Relaxed point defects in ZrMo2O8 (C2/m)

Each is one defect in a periodic cell, named by the atoms that it adds and removes. Nearby atoms may have rearranged, and its site needn't be the most stable one. Unless it was free, the lattice is the bulk crystal's, which may come from another functional.

W in place of one Zr atom (Mo12O48WZr5, charge +2), loosely relaxed in r2SCAN+rVV10:
66
Lattice="9.7102 0 -0.1795 4.8551 9.0364 -0.0897 -0.62 0 10.7455" pbc="T T T"
W 14.561 9.034 -0.269
Zr 9.711 6.049 -0.178
Zr 4.855 2.985 -0.089
O 13.619 7.693 0.68
O 8.767 1.332 0.783
O 8.684 4.546 0.836
O 8.613 7.478 0.845
O 3.757 1.545 0.919
O 3.828 4.477 0.939
O 11.328 6.096 1.179
O 6.262 9.027 1.22
O 6.473 2.926 1.268
Mo 8.226 2.972 1.535
Mo 8.085 9.033 1.544
Mo 3.372 6.06 1.623
O 10.617 2.968 1.79
O 5.706 -0.001 1.918
O 5.76 6.065 1.878
O 8.361 3 3.227
O 3.342 0.003 3.325
O 3.505 6.04 3.316
Mo 11.031 3.009 3.473
Mo 6.185 0 3.571
O 7.966 0.001 3.647
Mo 6.174 6.027 3.561
O 7.943 6.014 3.671
O 3.09 3.021 3.762
O 10.496 4.539 4.226
O 5.635 1.513 4.343
O 5.637 4.501 4.321
O 10.487 7.527 4.256
O 5.655 7.54 4.356
O 0.796 1.5 4.451
Zr 9.401 6.021 5.19
Zr 4.547 3.013 5.282
Zr 4.547 9.034 5.285
O 13.153 7.532 6.028
O 8.293 1.495 6.122
O 8.313 7.523 6.13
O 3.46 1.504 6.216
O 3.451 4.493 6.249
O 8.31 4.533 6.155
O 10.857 6.012 6.712
O 6.003 3.02 6.804
O 5.984 9.033 6.836
Mo 7.772 3.008 6.914
Mo 7.765 9.033 6.905
Mo 2.917 6.022 7.003
O 10.609 9.03 7.149
O 10.443 2.994 7.161
O 5.586 6.033 7.252
O 8.187 2.971 8.597
O 8.258 9.034 8.556
O 3.328 6.062 8.686
Mo 5.852 0.002 8.931
Mo 10.572 2.974 8.855
Mo 5.718 6.063 8.945
O 7.472 6.11 9.213
O 7.677 0.006 9.26
O 2.616 2.935 9.302
O 10.117 4.556 9.539
O 5.335 1.561 9.63
O 5.262 4.487 9.643
O 10.192 7.485 9.555
O 5.175 7.701 9.693
O 0.322 1.339 9.797

W in place of one Zr atom (Mo12O48WZr5, atomic moments summing to 1.9 μB), relaxed in r2SCAN+rVV10:
66
Lattice="9.7102 0 -0.1795 4.8551 9.0364 -0.0897 -0.62 0 10.7455" pbc="T T T"
Zr 4.857 2.994 -0.084
W 4.854 9.035 -0.09
O 13.582 7.66 0.701
O 8.725 1.394 0.777
O 8.671 4.533 0.814
O 8.619 7.484 0.821
O 3.759 1.548 0.902
O 3.799 4.516 0.872
O 11.269 6.089 1.243
O 6.415 2.952 1.326
O 6.286 9.034 1.271
Mo 8.193 2.964 1.532
Mo 8.075 9.035 1.547
Mo 3.334 6.076 1.62
O 10.686 2.981 1.778
O 5.747 0.003 1.904
O 5.821 6.045 1.866
O 8.432 2.963 3.235
O 3.395 0.002 3.337
O 3.576 6.065 3.322
Mo 11.003 3.009 3.467
Mo 6.171 0.002 3.563
Mo 6.144 6.024 3.554
O 7.949 0.001 3.667
O 7.916 6.009 3.703
O 3.064 3.03 3.801
O 10.483 4.557 4.209
O 10.48 7.522 4.246
O 5.631 1.523 4.332
O 5.63 4.481 4.31
O 5.654 7.559 4.34
O 0.8 1.476 4.435
Zr 9.399 6.019 5.189
Zr 4.548 3.014 5.286
Zr 4.546 9.035 5.284
O 13.147 7.556 6.042
O 8.293 1.475 6.138
O 8.315 7.512 6.144
O 3.466 1.511 6.229
O 8.316 4.552 6.167
O 3.463 4.477 6.267
O 10.881 6.003 6.676
O 6.029 3.024 6.775
O 5.998 9.032 6.814
Mo 7.801 3.009 6.923
Mo 7.776 9.032 6.913
Mo 2.942 6.024 7.01
O 10.553 9.032 7.138
O 10.372 2.969 7.155
O 5.517 6.07 7.241
O 8.127 2.989 8.611
O 8.206 9.03 8.572
O 3.262 6.05 8.698
Mo 5.868 -0.001 8.928
Mo 10.612 2.957 8.857
Mo 5.752 6.07 8.945
O 7.657 -0.001 9.207
O 2.677 2.944 9.235
O 7.531 6.082 9.153
O 10.147 4.518 9.604
O 10.189 7.484 9.573
O 5.328 1.551 9.655
O 5.276 4.5 9.663
O 5.22 7.641 9.698
O 0.363 1.373 9.776
Zr 9.09 6.04 10.561

W in place of one Zr atom (Mo12O48WZr5, charge -2, atomic moments summing to 3.6 μB), loosely relaxed in r2SCAN+rVV10:
66
Lattice="9.7102 0 -0.1795 4.8551 9.0364 -0.0897 -0.62 0 10.7455" pbc="T T T"
Zr 9.712 6.049 -0.18
Zr 4.85 3.007 -0.085
W 0.032 0.009 0.019
O 13.581 7.636 0.697
O 8.725 1.446 0.755
O 3.807 4.543 0.84
O 8.662 4.54 0.783
O 8.618 7.473 0.81
O 3.759 1.601 0.925
O 11.246 6.101 1.275
O 1.502 0.012 1.35
O 6.394 2.96 1.362
Mo 8.178 2.979 1.525
Mo 3.279 0.012 1.646
Mo 3.32 6.087 1.615
O 10.742 3.004 1.739
O 5.888 6.031 1.827
O 5.716 0.001 1.861
O 8.504 2.983 3.224
O 3.648 6.053 3.315
O 8.307 9.032 3.266
Mo 10.978 3.018 3.446
Mo 6.127 0.006 3.546
Mo 6.12 6.029 3.534
O 12.763 9.034 3.572
O 3.044 3.031 3.838
O 7.895 6.007 3.753
O 10.479 4.568 4.216
O 10.472 7.514 4.228
O 5.615 1.514 4.349
O 5.626 4.465 4.283
O 5.642 7.575 4.327
O 0.791 1.461 4.397
Zr 9.393 0.011 5.178
Zr 9.405 6.019 5.211
Zr 4.548 3.038 5.3
O 8.297 1.489 6.124
O 13.151 7.596 6.063
O 8.33 4.589 6.22
O 8.34 7.538 6.164
O 3.479 1.545 6.276
O 3.475 4.491 6.285
O 10.916 6.027 6.665
O 6.061 3.051 6.756
O 1.157 0.022 6.871
Mo 2.935 0.015 7.028
Mo 7.838 3.019 6.955
Mo 2.984 6.049 7.045
O 5.657 0.024 7.248
O 10.311 2.986 7.162
O 5.448 6.089 7.254
O 3.294 0.019 8.713
O 8.092 2.994 8.661
O 3.23 6.079 8.752
Mo 5.88 0.008 8.948
Mo 10.632 2.973 8.863
Mo 5.776 6.073 8.954
O 7.563 6.082 9.114
O 7.651 0.007 9.219
O 2.71 2.967 9.203
O 10.152 4.524 9.63
O 10.192 7.483 9.573
O 5.334 1.555 9.691
O 5.295 4.505 9.686
O 5.255 7.605 9.741
O 0.401 1.421 9.8

W in place of one Zr atom (Mo12O48WZr5, charge -1, atomic moments summing to 2.8 μB), relaxed in r2SCAN+rVV10:
66
Lattice="9.7102 0 -0.1795 4.8551 9.0364 -0.0897 -0.62 0 10.7455" pbc="T T T"
Zr 4.854 2.997 -0.087
W 4.855 9.035 -0.09
O 8.709 1.439 0.749
O 13.563 7.614 0.678
O 3.803 4.535 0.844
O 8.657 4.521 0.78
O 8.619 7.478 0.804
O 3.759 1.565 0.908
O 11.231 6.085 1.288
O 6.319 9.035 1.27
O 6.379 2.954 1.374
Mo 8.164 2.966 1.526
Mo 8.091 9.035 1.544
Mo 3.306 6.075 1.616
O 10.74 2.987 1.756
O 5.885 6.048 1.843
O 5.765 0.001 1.883
O 8.513 2.968 3.227
O 3.658 6.056 3.315
O 8.308 9.028 3.25
Mo 10.977 3.006 3.453
Mo 6.12 6.027 3.539
Mo 11.003 9.035 3.466
O 7.926 0.002 3.679
O 7.894 6.008 3.734
O 3.04 3.029 3.824
O 10.481 4.57 4.194
O 10.479 7.51 4.234
O 5.619 1.523 4.323
O 5.631 4.461 4.283
O 5.653 7.574 4.328
O 0.802 1.457 4.419
Zr 9.399 6.01 5.193
Zr 4.547 3.023 5.283
Zr 4.546 9.035 5.284
O 8.294 1.46 6.15
O 13.145 7.576 6.059
O 3.468 1.524 6.242
O 8.315 4.572 6.193
O 8.327 7.511 6.153
O 3.466 4.464 6.282
O 6.053 3.026 6.743
O 10.906 6.004 6.652
O 6.021 9.031 6.8
Mo 7.826 3.007 6.937
Mo 7.799 9.035 6.921
Mo 2.969 6.027 7.024
O 5.639 0.005 7.226
O 10.289 2.978 7.162
O 5.434 6.065 7.25
O 8.062 2.987 8.633
O 8.185 9.033 8.594
O 3.207 6.046 8.72
Mo 10.709 9.035 8.843
Mo 10.641 2.958 8.861
Mo 5.782 6.067 8.95
O 7.567 6.079 9.104
O 12.481 9.034 9.118
O 2.715 2.948 9.19
O 10.144 4.498 9.634
O 10.187 7.467 9.568
O 5.327 1.556 9.672
O 5.289 4.513 9.697
O 5.237 7.594 9.727
O 0.382 1.419 9.798
Zr 9.093 6.036 10.564

W in place of one Zr atom (Mo12O48WZr5, charge +1, atomic moments summing to 0.9 μB), loosely relaxed in r2SCAN+rVV10:
66
Lattice="9.7102 0 -0.1795 4.8551 9.0364 -0.0897 -0.62 0 10.7455" pbc="T T T"
W 14.562 9.035 -0.27
Zr 9.723 6.051 -0.172
O 13.596 7.677 0.695
O 8.758 1.34 0.8
O 8.684 4.531 0.831
O 8.623 7.474 0.842
O 3.774 1.545 0.91
O 3.834 4.497 0.922
O 11.307 6.087 1.2
O 1.435 0 1.322
O 6.456 2.932 1.283
Mo 8.212 2.963 1.534
Mo 3.363 6.07 1.627
Mo 8.084 9.033 1.55
O 10.636 2.972 1.791
O 10.58 9.034 1.834
O 5.787 6.061 1.881
O 8.371 2.996 3.234
O 3.351 0.012 3.338
O 3.519 6.062 3.329
Mo 11.025 3.01 3.472
Mo 6.184 -0.001 3.576
Mo 6.169 6.029 3.563
O 7.964 0.003 3.655
O 7.94 6.012 3.683
O 3.086 3.025 3.769
O 10.496 4.544 4.225
O 5.637 1.518 4.343
O 5.637 4.496 4.319
O 10.488 7.522 4.26
O 0.797 1.495 4.45
O 5.661 7.55 4.354
Zr 9.401 6.018 5.193
Zr 4.546 3.015 5.28
Zr 4.546 9.035 5.285
O 13.152 7.537 6.029
O 8.287 1.485 6.124
O 8.31 7.517 6.13
O 3.459 1.509 6.213
O 8.309 4.538 6.156
O 3.45 4.488 6.251
O 10.861 6.008 6.706
O 6.005 3.022 6.792
O 5.985 9.031 6.827
Mo 7.777 3.006 6.913
Mo 7.766 9.034 6.9
Mo 2.921 6.023 7.004
O 10.429 2.973 7.149
O 10.6 9.021 7.136
O 5.575 6.036 7.245
O 3.382 0 8.641
O 8.16 2.975 8.595
O 3.309 6.058 8.685
Mo 5.854 0.001 8.924
Mo 10.583 2.962 8.851
Mo 5.733 6.071 8.944
O 7.489 6.103 9.196
O 12.504 9.034 9.158
O 2.639 2.944 9.279
O 5.324 1.563 9.633
O 5.262 4.503 9.648
O 10.112 4.536 9.556
O 10.173 7.485 9.566
O 5.185 7.694 9.677
O 0.346 1.355 9.782
Zr 4.224 2.983 10.649

W in place of one Zr atom (Mo12O48WZr5, charge +2), relaxed in HSE06:
66
Lattice="9.7102 0 -0.1795 4.8551 9.0364 -0.0897 -0.62 0 10.7455" pbc="T T T"
W 14.561 9.035 -0.27
Zr 9.711 6.046 -0.178
Zr 4.855 2.987 -0.089
O 13.646 7.688 0.692
O 8.793 1.334 0.798
O 8.713 4.531 0.836
O 3.79 1.529 0.923
O 3.859 4.49 0.943
O 8.646 7.491 0.851
O 11.357 6.092 1.128
O 6.501 2.927 1.216
O 6.288 9.027 1.18
Mo 8.231 2.97 1.508
Mo 8.091 9.032 1.518
Mo 3.378 6.058 1.598
O 10.634 2.97 1.829
O 5.778 6.061 1.918
O 10.587 9.035 1.873
O 8.33 3 3.179
O 3.319 0.004 3.277
O 3.476 6.042 3.269
Mo 11.021 3.009 3.494
Mo 6.178 0 3.602
Mo 6.166 6.027 3.584
O 7.94 0.001 3.695
O 7.918 6.014 3.712
O 3.063 3.023 3.803
O 10.467 4.527 4.221
O 5.61 1.503 4.345
O 5.609 4.514 4.318
O 10.462 7.538 4.261
O 0.768 1.514 4.45
O 5.627 7.527 4.353
Zr 9.402 6.019 5.191
Zr 4.547 3.015 5.281
Zr 4.547 9.035 5.285
O 13.181 7.518 6.03
O 8.322 1.508 6.126
O 8.338 7.532 6.128
O 3.486 1.494 6.211
O 8.338 4.521 6.157
O 3.48 4.505 6.255
O 10.884 6.01 6.672
O 6.029 3.02 6.762
O 6.011 9.033 6.788
Mo 7.781 3.008 6.892
Mo 7.773 9.033 6.874
Mo 2.925 6.022 6.982
O 10.472 2.993 7.209
O 10.632 9.029 7.196
O 5.616 6.032 7.3
O 8.232 9.035 8.511
O 8.168 2.975 8.558
O 3.311 6.06 8.648
Mo 10.566 2.975 8.881
Mo 5.845 0.001 8.956
Mo 5.713 6.064 8.971
O 7.65 0.006 9.299
O 7.443 6.108 9.264
O 2.587 2.939 9.353
O 10.086 4.543 9.536
O 5.302 1.547 9.623
O 5.233 4.503 9.643
O 10.158 7.5 9.552
O 5.149 7.7 9.679
O 0.296 1.344 9.785

W in place of one Zr atom (Mo12O48WZr5, charge +1, atomic moments summing to 1 μB), loosely relaxed in HSE06:
66
Lattice="9.7102 0 -0.1795 4.8551 9.0364 -0.0897 -0.62 0 10.7455" pbc="T T T"
W 14.562 9.035 -0.27
Zr 9.726 6.049 -0.169
O 13.608 7.656 0.705
O 8.785 1.334 0.816
O 8.708 4.51 0.827
O 3.813 1.529 0.914
O 3.867 4.51 0.923
O 8.655 7.485 0.852
O 6.486 2.93 1.232
O 11.326 6.073 1.155
O 1.472 0 1.288
Mo 8.216 2.959 1.506
Mo 8.092 9.031 1.524
Mo 3.363 6.069 1.6
O 10.658 2.973 1.831
O 5.813 6.055 1.919
O 10.618 9.03 1.875
O 8.346 2.994 3.181
O 3.341 0.017 3.289
O 3.496 6.062 3.28
Mo 11.018 3.01 3.494
Mo 11.031 9.035 3.516
Mo 6.161 6.029 3.584
O 7.938 0.003 3.705
O 7.914 6.012 3.724
O 3.06 3.028 3.81
O 10.465 4.533 4.218
O 5.613 1.51 4.341
O 5.609 4.509 4.314
O 5.633 7.538 4.349
O 10.463 7.533 4.264
O 0.768 1.51 4.448
Zr 9.4 6.017 5.194
Zr 4.548 3.017 5.28
Zr 4.547 9.035 5.285
O 13.18 7.523 6.032
O 8.316 1.496 6.13
O 8.334 7.526 6.132
O 3.484 1.499 6.209
O 8.337 4.526 6.161
O 3.481 4.5 6.258
O 10.886 6.005 6.665
O 6.032 3.022 6.751
O 6.012 9.031 6.778
Mo 7.785 3.006 6.892
Mo 7.774 9.035 6.87
Mo 2.928 6.022 6.982
O 10.451 2.972 7.199
O 10.609 9.017 7.184
O 5.601 6.039 7.297
O 3.344 0.004 8.6
O 8.133 2.981 8.558
O 3.287 6.057 8.646
Mo 5.847 0.002 8.95
Mo 10.583 2.964 8.878
Mo 5.729 6.074 8.972
O 7.459 6.105 9.247
O 12.467 9.033 9.19
O 2.619 2.958 9.325
O 5.292 1.552 9.623
O 10.079 4.522 9.556
O 10.134 7.501 9.56
O 5.238 4.523 9.652
O 5.158 7.699 9.661
O 0.334 1.376 9.771
Zr 4.22 2.984 10.647

W in place of one Zr atom (Mo12O48WZr5, atomic moments summing to 1.9 μB), loosely relaxed in HSE06:
66
Lattice="9.7102 0 -0.1795 4.8551 9.0364 -0.0897 -0.62 0 10.7455" pbc="T T T"
Zr 4.856 2.993 -0.087
W 4.854 9.035 -0.09
O 13.6 7.64 0.711
O 8.742 1.415 0.791
O 8.698 4.519 0.815
O 8.65 7.5 0.825
O 3.79 1.533 0.905
O 3.829 4.529 0.873
O 11.296 6.086 1.192
O 6.321 9.034 1.236
O 6.439 2.957 1.278
Mo 8.193 2.967 1.511
Mo 8.078 9.035 1.527
Mo 3.338 6.074 1.597
O 10.711 2.984 1.817
O 5.778 0.002 1.949
O 5.848 6.042 1.903
O 8.406 2.966 3.191
O 3.377 0.002 3.293
O 3.553 6.063 3.276
Mo 10.996 3.009 3.486
Mo 6.162 0.002 3.596
Mo 6.139 6.024 3.573
O 7.922 0.001 3.712
O 7.891 6.01 3.744
O 3.038 3.031 3.843
O 10.456 4.544 4.203
O 10.455 7.53 4.246
O 5.605 1.514 4.33
O 5.603 4.495 4.305
O 5.626 7.546 4.334
O 0.772 1.492 4.433
Zr 9.399 6.017 5.189
Zr 4.547 3.017 5.286
Zr 4.546 9.035 5.284
O 13.175 7.54 6.044
O 8.321 1.488 6.144
O 8.342 7.52 6.145
O 3.491 1.502 6.229
O 8.343 4.538 6.171
O 3.491 4.49 6.273
O 10.908 6.002 6.635
O 6.055 3.024 6.733
O 6.025 9.032 6.767
Mo 7.807 3.01 6.904
Mo 7.785 9.032 6.881
Mo 2.949 6.023 6.991
O 10.395 2.971 7.201
O 10.571 9.032 7.182
O 5.543 6.068 7.286
O 8.174 9.031 8.528
O 8.099 2.993 8.573
O 3.237 6.048 8.66
Mo 10.608 2.96 8.88
Mo 10.72 9.034 8.858
Mo 5.752 6.066 8.966
O 7.622 0 9.241
O 7.507 6.078 9.201
O 2.65 2.947 9.285
O 10.117 4.505 9.604
O 10.157 7.499 9.57
O 5.297 1.535 9.651
O 5.249 4.514 9.662
O 5.203 7.619 9.685
O 0.345 1.393 9.766
Zr 9.09 6.041 10.563

W in place of one Zr atom (Mo12O48WZr5, charge -1, atomic moments summing to 2.8 μB), loosely relaxed in HSE06:
66
Lattice="9.7102 0 -0.1795 4.8551 9.0364 -0.0897 -0.62 0 10.7455" pbc="T T T"
Zr 4.854 2.995 -0.088
W 4.855 9.035 -0.09
O 13.569 7.571 0.677
O 8.714 1.476 0.753
O 3.821 4.536 0.844
O 8.677 4.514 0.778
O 8.654 7.492 0.812
O 3.796 1.548 0.91
O 11.243 6.073 1.248
O 1.507 -0.001 1.339
O 6.39 2.966 1.335
Mo 8.155 2.974 1.5
Mo 8.098 9.035 1.522
Mo 3.298 6.065 1.588
O 10.769 2.991 1.799
O 10.664 9.035 1.836
O 5.913 6.04 1.885
O 8.483 2.971 3.18
O 8.293 9.031 3.209
O 3.63 6.055 3.268
Mo 10.969 3.009 3.477
Mo 11 9.035 3.493
Mo 6.112 6.026 3.563
O 7.904 0.002 3.728
O 7.865 6.008 3.783
O 3.011 3.031 3.874
O 10.447 4.56 4.185
O 10.452 7.519 4.232
O 5.594 1.515 4.318
O 5.597 4.473 4.276
O 5.62 7.564 4.316
O 0.768 1.472 4.412
Zr 9.399 6.011 5.193
Zr 4.547 3.022 5.283
Zr 4.546 9.035 5.284
O 13.179 7.562 6.066
O 3.495 1.514 6.245
O 8.327 1.47 6.161
O 8.349 4.56 6.2
O 8.353 7.519 6.158
O 3.5 4.474 6.291
O 10.935 6.003 6.602
O 6.081 3.026 6.694
O 6.044 9.032 6.751
Mo 7.834 3.008 6.914
Mo 7.802 9.035 6.894
Mo 2.977 6.024 7
O 10.317 2.978 7.209
O 5.654 0.003 7.267
O 5.464 6.062 7.297
O 8.033 2.994 8.591
O 8.14 9.035 8.551
O 3.178 6.041 8.677
Mo 10.648 2.968 8.889
Mo 10.702 9.035 8.865
Mo 5.791 6.059 8.977
O 7.556 6.067 9.142
O 12.438 9.034 9.138
O 2.703 2.96 9.23
O 10.125 4.498 9.633
O 10.15 7.484 9.567
O 5.292 1.543 9.665
O 5.269 4.519 9.699
O 5.231 7.557 9.723
O 0.376 1.462 9.8
Zr 9.093 6.038 10.565

W in place of one Zr atom (Mo12O48WZr5, charge -2, atomic moments summing to 3.7 μB), loosely relaxed in HSE06:
66
Lattice="9.7102 0 -0.1795 4.8551 9.0364 -0.0897 -0.62 0 10.7455" pbc="T T T"
Zr 4.851 3.006 -0.087
W 0.031 0.01 0.018
O 13.592 7.598 0.701
O 8.736 1.48 0.764
O 3.83 4.545 0.838
O 8.686 4.535 0.781
O 8.657 7.486 0.818
O 3.799 1.585 0.93
O 11.263 6.092 1.23
O 1.55 0.012 1.323
O 6.411 2.973 1.317
Mo 8.174 2.989 1.498
Mo 3.289 0.011 1.624
Mo 3.316 6.076 1.587
O 10.771 3.011 1.781
O 5.75 0.006 1.903
O 5.916 6.027 1.869
O 8.472 2.986 3.179
O 8.285 9.035 3.225
O 3.618 6.054 3.268
Mo 10.969 3.018 3.469
Mo 6.121 0.006 3.573
Mo 6.112 6.028 3.558
O 12.737 9.034 3.617
O 7.865 6.007 3.805
O 3.013 3.028 3.891
O 10.446 4.557 4.211
O 10.444 7.527 4.227
O 5.587 1.505 4.344
O 5.592 4.477 4.277
O 5.609 7.563 4.315
O 0.756 1.472 4.388
Zr 9.392 0.01 5.177
Zr 9.405 6.018 5.214
Zr 4.547 3.038 5.303
O 8.329 1.5 6.13
O 13.185 7.583 6.065
O 8.362 4.577 6.229
O 8.365 7.546 6.172
O 3.504 1.532 6.283
O 3.507 4.501 6.293
O 10.945 6.028 6.617
O 6.088 3.05 6.708
O 1.181 0.021 6.826
Mo 7.845 3.018 6.932
Mo 2.939 0.014 7.004
Mo 2.993 6.049 7.022
O 10.34 2.982 7.208
O 5.68 0.022 7.286
O 5.479 6.088 7.297
O 8.064 2.997 8.621
O 3.257 0.014 8.673
O 3.202 6.075 8.711
Mo 10.639 2.982 8.89
Mo 5.869 0.009 8.969
Mo 5.783 6.065 8.979
O 7.607 0.007 9.248
O 2.695 2.976 9.243
O 7.549 6.072 9.152
O 10.131 4.521 9.627
O 10.156 7.497 9.568
O 5.298 1.545 9.68
O 5.273 4.513 9.684
O 5.246 7.57 9.736
O 0.392 1.462 9.8
Zr 9.093 6.051 10.563
